Relaxed structures from a DFT study of gaseous Cr(CO)5; name: pentacarbonylchromium

They can include metastable forms and fragments. An ion may have rearranged or come apart. Learned potentials proposed many of the starting structures.

The neutral form of Cr(CO)5 (5 C, 1 Cr and 5 O atoms, singlet), relaxed in ωB97X-D3(BJ):
11
pbc="F F F"
Cr 0.208 -0.108 0.408
C 1.885 0.497 -0.287
O 2.852 0.873 -0.753
C -0.604 0.316 -1.188
O -1.11 0.578 -2.182
C -1.472 -0.712 1.097
O -2.498 -1.056 1.449
C -0.161 1.655 1.051
O -0.409 2.719 1.372
C 0.565 -1.867 -0.256
O 0.744 -2.894 -0.711

The cation of Cr(CO)5 (5 C, 1 Cr and 5 O atoms, charge +1, doublet), relaxed in ωB97X-D3(BJ):
11
pbc="F F F"
Cr 0.215 -0.103 0.354
C 1.913 0.619 -0.409
O 2.85 1.046 -0.856
C -0.778 0.372 -1.284
O -1.345 0.643 -2.215
C -1.435 -0.848 1.197
O -2.375 -1.273 1.64
C -0.042 1.73 1.104
O -0.186 2.773 1.495
C 0.52 -1.958 -0.315
O 0.664 -3 -0.71

The anion of Cr(CO)5 (5 C, 1 Cr and 5 O atoms, charge -1, doublet), relaxed in ωB97X-D3(BJ):
11
pbc="F F F"
Cr 0.119 -0.059 0.233
C 1.822 0.504 -0.313
O 2.861 0.86 -0.674
C -0.693 0.338 -1.335
O -1.211 0.592 -2.343
C -1.433 -0.696 1.069
O -2.405 -1.085 1.56
C -0.155 1.615 1.031
O -0.331 2.655 1.504
C 0.577 -1.819 -0.219
O 0.85 -2.903 -0.514
